Relaxed structures: AlLu on amorphous HfO2

The learned potential PET-MAD made the oxide and the electrode by melting and quenching. DFT then relaxed the atoms toward forces of 0.1 eV/Å.

A periodic stack of oxide and electrode (Al26Hf42Lu26O84), relaxed in r2SCAN:
178
Lattice="10.5 0 0 0 10.5 0 0 0 25.838" pbc="T T T"
O 9.428 0.016 0.107
O 3.209 3.792 0.249
O 1.391 6.008 0.167
O 8.164 3.359 0.496
Hf 6.163 2.815 0.623
Hf 5.347 10.251 0.615
Hf 5.702 6.902 0.835
O 1.342 8.497 0.753
O 4.13 8.605 0.86
O 6.887 8.765 1.025
O 3.786 6.171 1.151
O 4.486 1.62 1.27
O 9.782 5.276 1.35
O 1.809 0.715 1.407
Hf 10.041 3.261 1.392
O 9.498 8.058 1.709
Hf -0.001 9.908 1.68
O 7.326 6.059 1.812
Hf 0.595 6.85 1.814
O 5.304 4.02 2.19
O 10.04 1.473 2.337
Hf 3.296 4.514 2.276
O 1.36 3.367 2.356
O 6.899 2.182 2.649
O 5.471 10.247 2.687
O 8.466 10.052 2.861
O 5.565 7.577 2.959
Hf 7.753 8.154 3.004
O 2.137 7.853 3.147
Hf 3.883 8.92 3.077
Hf 1.735 1.452 3.337
Hf 6.981 4.361 3.336
O 1.327 5.617 3.336
O 8.954 3.579 3.455
O 0.707 10.104 3.619
Hf 8.489 1.319 3.717
Hf 5.085 1.538 3.71
O 3.383 2.867 3.689
O 3.339 0.277 3.774
O 4.016 5.515 3.96
O 9.396 7.776 4.327
O 7.287 6.004 4.449
Hf 0.255 4.271 4.455
O 0.614 2.336 4.832
O 5.844 3.566 4.797
Hf 2.456 6.69 4.868
O 6.776 1.056 4.96
O 3.93 8.238 4.974
O 6.964 8.564 4.963
Hf 5.519 6.954 5.084
Hf 0.155 9.148 5.342
O 9.288 0.361 5.415
Hf 3.835 3.919 5.609
O 1.878 4.775 5.665
O 4.266 1.77 5.775
O 9.775 5.337 5.752
Hf 8.461 6.821 6.105
O 1.101 7.495 6.055
O 4.138 5.954 6.311
Hf 7.489 10.097 6.31
O 1.548 10.407 6.363
Lu 0.204 1.57 6.818
O 6.564 6.838 6.845
O 9.086 8.694 6.783
Lu 6.13 2.368 6.853
Hf 3.459 0.392 7.1
O 5.501 10.317 7.057
Lu 0.686 5.419 7.594
Lu 5.333 5.594 8.092
Al 8.454 3.958 8.17
Al 3.137 3.155 8.37
Al 8.316 1.387 8.544
Lu 9.464 9.198 8.919
Lu 6.13 10.155 9.14
Lu 0.416 2.743 9.761
Al 3.624 1.058 9.889
Al 1.105 7.413 9.896
Al 2.737 5.3 9.966
Lu 8.435 6.178 10.021
Lu 3.94 8.192 10.296
Lu 6.181 2.775 10.437
Al 8.848 1.075 11.134
Al 5.12 5.561 11.18
Lu 1.277 10.223 11.17
Al 0.452 5.161 11.41
Lu 7.644 9.067 11.709
Al 8.632 3.753 11.879
Al 10.242 7.807 12.086
Lu 2.953 3.113 12.194
Lu 4.838 0.121 12.488
Al 0.181 2.255 12.684
Al 5.462 7.597 12.902
Lu 2.596 6.875 12.985
Lu 8.185 6.285 13.399
Al 9.874 10.337 13.52
Lu 5.878 4.109 13.584
Lu 7.715 1.633 14.042
Al 0.676 4.843 14.025
Al 2.136 10.321 14.024
Al 3.231 4.577 14.947
Lu 7.205 9.112 14.945
Al 8.811 4.086 15.135
Lu 0.155 8.044 15.105
Al 4.128 8.87 15.118
Lu 4.478 1.452 15.439
Al 5.352 6.461 15.38
Lu 0.979 2.215 15.511
Al 7.974 6.485 16.353
Al 9.526 10.485 16.381
Al 2.792 6.914 16.454
Al 6.982 0.843 16.937
Lu 6.326 3.931 17.011
Lu 0.309 5.196 17.063
Lu 2.117 9.954 17.13
Al 9.046 2.495 17.157
Al 3.082 3.468 17.227
Lu 5.668 8.568 17.855
O 10.122 5.973 18.93
O 2.287 0.592 18.977
Hf 0.9 2.127 18.973
O 6.712 4.437 19.087
Hf 7.996 6.011 19.395
O 7.069 7.794 19.423
O 5.16 9.736 19.668
O 9.817 1.688 20.013
O 1.431 3.739 20.056
Hf 3.805 0.615 20.324
O 4.364 2.69 20.527
Hf 0.729 5.651 20.598
Hf 6.024 3.912 20.896
O 8.722 9.6 20.852
O 2.765 5.768 21.031
Hf 6.653 9.071 20.96
O 9.232 5.632 21.181
O 6.698 5.761 21.233
O 2.829 9.399 21.275
Hf 8.78 1.069 21.534
O 6.772 0.519 21.635
O 2.279 1.558 21.599
O 7.641 3.017 21.596
O 0.844 7.468 21.622
Hf 2.798 3.542 21.676
O 5.084 7.839 21.926
Hf 3.039 7.521 22.026
Hf 9.802 8.593 22.292
O 4.48 0.547 22.369
O 0.771 4.517 22.438
O 4.693 4.501 22.447
O 7.708 8.054 22.518
Hf 8.986 4.297 22.642
O 0.059 10.452 22.566
Hf 2.668 0.027 23.036
O 9.648 2.421 23.002
Hf 6.391 6.711 23.106
Hf 6.035 0.831 23.643
O 8.209 0.318 23.672
O 7.404 4.976 23.671
O 2.737 3.229 23.754
O 2.656 8.568 23.768
O 2.697 5.922 23.891
O 9.669 8.39 24.221
Hf 10.122 1.026 24.32
Hf 4.411 4.546 24.436
O 6.063 9.467 24.432
O 5.494 2.73 24.463
Hf 1.238 4.59 24.453
O 9.756 5.015 24.454
O 1.543 0.656 24.57
O 4.873 6.711 24.62
O 4.015 0.477 24.856
O 7.372 7.117 25.08
Hf 8.019 9.155 25.069
O 0.539 2.79 25.515
Hf 2.79 7.447 25.481
Hf 8.163 5.351 25.713
O 6.777 0.971 25.785
Hf 2.751 1.774 25.813
O 6.025 4.851 25.807

A periodic stack of oxide and electrode (Al26Hf42Lu26O84), relaxed in r2SCAN:
178
Lattice="10.5 0 0 0 10.5 0 0 0 25.7136" pbc="T T T"
Hf 0.592 3.644 0.102
O 6.436 5.89 0.138
O 2.91 1.106 0.188
O 1.253 8.757 0.185
O 4.256 8.801 0.151
O 5.265 3.569 0.312
O 2.656 4.164 0.352
O 7.145 8.619 0.406
O 9.472 10.453 0.412
Hf 7.511 3.819 0.482
O 9.409 7.298 0.573
O 9.286 2.563 0.673
Hf 1.186 0.188 0.811
Hf 4.467 5.5 0.892
Hf 0.824 6.835 1.241
O 5.649 0.47 1.282
O 2.918 6.925 1.342
Hf 7.57 7.012 1.467
Hf 3.297 2.662 1.56
O 1.237 2.376 1.788
O 0.49 4.928 1.839
Hf 9 1.075 2.164
Hf 4.003 8.611 2.203
O 7.307 2.444 2.318
O 7.71 4.988 2.26
O 2.457 9.856 2.284
O 5.498 6.993 2.4
O 4.348 4.419 2.531
O 0.2 0.123 2.62
O 0.31 7.705 2.999
Hf 5.895 1.089 3.174
O 4.051 1.873 3.301
O 7.779 10.459 3.283
O 7.976 7.525 3.444
Hf 0.843 3.621 3.543
O 5.011 9.729 3.502
O 9.518 2.357 3.737
Hf 1.263 9.422 3.928
Hf 7.902 3.729 3.969
O 3.139 8.103 4.097
Hf 3.804 3.812 4.324
O 9.774 4.854 4.377
Hf 6.103 6.658 4.407
O 5.988 3.017 4.52
Hf 9.654 6.823 4.477
O 2.031 4.986 4.606
O 10.043 10.142 4.988
O 4.483 5.745 5.124
Hf 7.805 9.537 5.114
O 7.412 5.408 5.194
O 6.197 0.428 5.296
O 2.475 10.445 5.275
O 1.077 2.432 5.365
O 0.866 7.728 5.415
O 6.127 8.307 5.441
Hf 4.373 9.597 5.48
Hf 2.642 6.638 5.617
Hf 9.778 1.605 5.947
O 8.1 2.819 5.936
O 8.78 7.881 5.923
O 3.902 3.013 6.29
Hf 5.821 2.112 6.487
Hf 2.422 1.502 6.735
O 3.666 8.152 6.667
O 8.441 0.015 6.807
Lu 10.345 8.993 6.93
O 4.354 0.582 7.031
O 0.552 0.663 7.284
Lu 7.889 4.553 7.3
Lu 4.269 4.465 8.095
Lu 2.866 8.304 8.593
Lu 8.137 0.227 8.955
Al 1.05 0.185 9.072
Al 9.856 3.059 9.123
Lu 4.331 0.687 9.346
Al 6.411 2.67 9.269
Lu 1.366 5.542 9.337
Al 2.159 2.693 9.637
Al 10.138 8.137 9.63
Al 6.451 5.207 10.055
Al 9.016 5.328 10.318
Al 4.133 6.5 10.474
Lu 7.153 7.849 10.94
Al 9.769 1.197 11.09
Al 1.87 8.016 11.271
Lu 4.411 3.671 11.463
Al 7.913 3.061 11.578
Al 4.306 9.116 11.631
Lu 1.925 0.405 11.89
Lu 6.744 0.372 11.971
Al 9.638 9.122 12.103
Al 10.361 6.513 12.152
Lu 0.518 3.54 12.339
Al 2.408 5.74 12.505
Al 4.333 1.372 13.143
Lu 7.928 5.49 13.43
Lu 4.952 6.815 13.502
Al 7.535 8.646 13.947
Lu 9.67 0.711 14.048
Lu 1.459 8.385 14.165
Al 2.156 1.28 14.622
Lu 3.305 3.987 14.616
Lu 6.667 2.289 14.719
Al 0.369 5.55 14.751
Lu 4.509 9.749 15.115
Al 5.872 4.856 15.92
Al 8.567 4.472 16.094
Al 6.217 7.537 16.146
Al 7.182 10.198 16.377
Lu 9.34 7.818 16.485
Lu 0.756 3.313 16.595
Al 9.002 1.503 16.706
Lu 3.18 6.715 16.687
Lu 1.041 10.405 16.846
Lu 4.142 2.994 17.68
Al 7.265 5.99 18.01
O 10.184 9.101 18.085
Al 9.851 5.405 18.279
O 2.314 6.803 18.741
O 2.051 10.193 18.683
Lu 7.911 3.052 18.86
Lu 6.027 8.501 19.049
O 3.916 4.554 19.206
Hf 1.183 8.368 19.295
Hf 8.873 10.272 19.31
O 4.029 1.697 19.401
Hf 1.948 4.857 19.419
O 7.296 1.019 19.707
O 1.387 2.817 19.962
O 7.985 8.605 20.013
Hf 2.231 0.982 20.276
O 6.346 3.572 20.302
Hf 5.351 5.467 20.349
Hf 8.746 6.702 20.505
O 4.688 7.408 20.464
O 10.478 10.383 20.525
O 9.071 3.03 20.633
Hf 5.527 1.317 20.714
O 5.436 9.819 20.653
O 10.493 7.763 20.881
O 2.245 9.212 20.938
O 1.783 4.84 21.458
O 7.042 5.881 21.623
O 3.705 0.736 21.796
Hf 0.282 3.292 21.754
Hf 4.082 8.822 21.824
Hf 7.691 3.782 21.977
O 9.455 5.221 22.054
O 1.308 1.54 22.204
O 4.663 5.259 22.292
Hf 0.592 9.252 22.266
O 6.365 2.188 22.37
O 2.702 7.212 22.802
O 9.149 2.732 23.097
Hf 2.768 5.144 23.247
O 5.259 8.255 23.393
O 9.869 10.258 23.472
O 3.506 3.137 23.578
Hf 6.091 6.341 23.63
O 10.373 7.868 23.571
O 2.379 9.641 23.57
Hf 2.679 1.234 23.743
O 0.846 4.186 23.714
O 6.829 4.335 23.86
Hf 9.902 5.93 23.883
O 8.022 7.041 23.905
Hf 5.456 2.723 24.115
O 4.749 0.827 24.162
O 7.548 10.217 24.185
Hf 9.005 1.321 24.479
O 4.108 6.107 24.659
Hf 2.763 7.908 24.731
Hf 8.887 8.8 24.766
O 0.725 1.669 24.902
O 1.306 6.25 24.963
O 7.165 2.051 25.14
Hf 5.822 10.037 25.289
O 9.242 4.751 25.36

A periodic stack of oxide and electrode (Al26Hf42Lu26O84), relaxed in r2SCAN:
178
Lattice="10.5 0 0 0 10.5 0 0 0 24.9972" pbc="T T T"
Hf 5.718 1.708 0.047
Hf 3.241 9.133 0
Hf 5.639 6.639 0.344
Hf 8.441 9.272 0.288
O 1.93 0.178 0.611
O 9.884 7.839 0.609
O 1.549 5.186 0.91
O 4.486 0.261 0.989
O 7.153 0.591 1.085
O 1.91 7.934 1.14
O 6.899 8.378 1.217
O 7.122 5.535 1.336
O 5.276 3.048 1.393
O 9.602 4.785 1.44
O 4.091 5.631 1.455
O 4.431 8.222 1.479
O 0.002 2.146 1.564
O 2.718 2.941 1.698
O 9.537 9.973 1.929
Hf 0.828 3.898 2.307
Hf 5.834 9.726 2.393
Hf 2.763 0.808 2.467
Hf 8.599 1.318 2.496
Hf 0.201 8.38 2.597
O 7.819 3.127 2.882
Hf 4.291 3.898 2.889
Hf 8.238 5.114 3.034
Hf 3.688 7.101 2.975
O 1.573 9.857 3.218
O 9.377 6.911 3.32
O 1.68 7.006 3.491
O 7.302 0.117 3.575
O 4.216 10.491 3.57
O 2.353 4.458 3.772
O 4.87 5.597 3.798
O 5.358 8.292 3.84
O 10.035 4.208 3.859
O 1.883 1.799 4.021
O 9.742 1.261 4.188
O 4.504 2.729 4.497
O 9.973 9.107 4.588
O 7.334 6.062 4.744
Hf 0.897 0.136 5.095
O 3.525 7.348 5.169
Hf 1.94 6.05 5.275
Hf 8.957 7.22 5.334
Hf 4.437 9.265 5.444
Hf 8.359 10.485 5.409
Hf 2.605 3.046 5.518
Hf 9.836 3.005 5.47
Hf 5.417 6.108 5.771
O 7.936 2.141 5.918
O 5.936 0.082 5.967
O 0.969 4.312 6.045
O 0.317 6.824 6.106
O 2.654 10.101 6.102
Hf 5.881 2.172 6.175
O 3.496 4.907 6.154
O 7.962 8.674 6.191
O 0.992 1.839 6.422
O 6.019 4.192 6.352
O 5.391 7.959 6.829
O 3.762 2.284 7.007
Al 10.255 5.269 7.179
Lu 6.782 9.556 7.835
Lu 7.598 4.396 7.878
Lu 9.697 1.571 8.012
Lu 2.709 0.711 8.086
Lu 4.194 4.181 8.172
Lu 4.981 7.175 9.039
Lu 9.704 7.555 9.121
Al 6.146 1.841 9.164
Al 1.901 6.26 9.261
Al 10.308 4.3 9.621
Al 4.844 10.066 9.861
Al 8.922 10.352 10.073
Al 8.264 2.751 10.387
Al 2.436 3.978 10.618
Al 7.981 5.671 10.557
Al 7.104 8.569 10.65
Lu 1.857 8.973 10.689
Lu 0.56 1.676 11.13
Al 3.71 1.472 11.332
Lu 5.589 4.019 11.412
Al 3.387 6.32 11.612
Lu 0.268 5.977 12.007
Lu 7.038 0.755 12.228
Lu 4.52 8.99 12.516
Lu 9.662 9.23 12.703
Lu 8.487 3.994 13.094
Lu 7.023 6.793 13.141
Al 2.058 0.219 13.447
Lu 2.836 3.689 13.696
Lu 1.817 7.78 13.9
Al 4.371 6.561 14.174
Lu 4.737 1.256 14.356
Lu 10.386 1.997 14.461
Al 5.875 4.327 14.501
Al 9.421 6.936 14.642
Al 6.269 9.168 14.796
Al 0.564 4.928 15.01
Al 8.446 10.47 15.135
Al 7.36 2.284 15.419
Al 0.536 9.844 15.758
Al 2.277 1.403 16.058
Al 3.042 5.789 16.241
Al 6.002 6.463 16.225
Lu 3.643 8.958 16.337
Lu 8.548 4.764 16.647
Al 0.698 7.144 16.55
Al 6.194 0.312 16.945
Lu 8.141 8.317 17.105
Lu 4.926 3.482 17.264
Lu 9.459 1.232 17.799
Lu 1.251 3.715 17.774
O 10.337 7.698 18.107
O 5.092 1.407 18.249
O 9.521 3.451 18.172
O 3.468 9.327 18.547
Hf 1.336 9.178 18.677
O 3.275 3.325 18.79
Hf 3.002 1.256 18.872
O 8.634 5.651 18.938
O 0.893 1.921 19.04
Hf 6.491 5.929 18.971
O 7.19 7.989 19.046
O 6.61 3.725 19.078
O 1.467 5.301 19.344
Hf 5.23 8.72 19.442
O 10.093 10.16 19.386
O 8.16 1.651 19.536
Hf 3.5 5.167 19.643
O 4.713 6.795 19.633
Hf 10.436 6.518 19.782
Hf 6.133 1.758 19.96
Hf 8.503 3.774 19.958
Hf 8.248 9.487 20.183
O 2.03 0.057 20.344
O 1.442 7.924 20.445
O 6.328 10.289 20.556
Hf 0.234 1.125 20.846
O 4.196 1.585 20.788
O 9.282 7.848 20.94
O 9.884 5.154 21.21
O 7.154 5.315 21.208
O 4.359 4.508 21.314
O 4.187 8.881 21.276
O 6.644 7.977 21.437
O 9.535 2.716 21.501
O 1.612 2.806 21.489
O 8.966 0.228 21.693
O 6.836 2.722 21.671
Hf 2.324 9.14 21.824
Hf 8.117 6.863 22.278
Hf 3.082 1.727 22.455
Hf 0.446 4.062 22.58
Hf 5.825 4.354 22.573
Hf 5.765 9.314 22.634
O 1.202 0.493 22.688
Hf 8.264 1.701 22.919
O 3.68 10.366 23.254
O 6.538 0.557 23.406
O 1.852 5.292 23.436
O 4.433 2.728 23.649
O 1.931 8.168 23.588
O 7.807 8.464 23.555
O 9.684 5.85 23.72
O 7.013 5.813 23.769
O 9.717 3.107 23.965
O 1.861 2.747 24.051
O 4.657 5.292 24.06
O 4.932 8.156 24.051
O 7.147 3.104 24.26
O 9.256 0.512 24.36
Hf 0.54 1.346 24.749
Hf 0.903 6.768 24.725
Hf 3.097 4.276 24.832
Hf 8.411 4.665 24.859
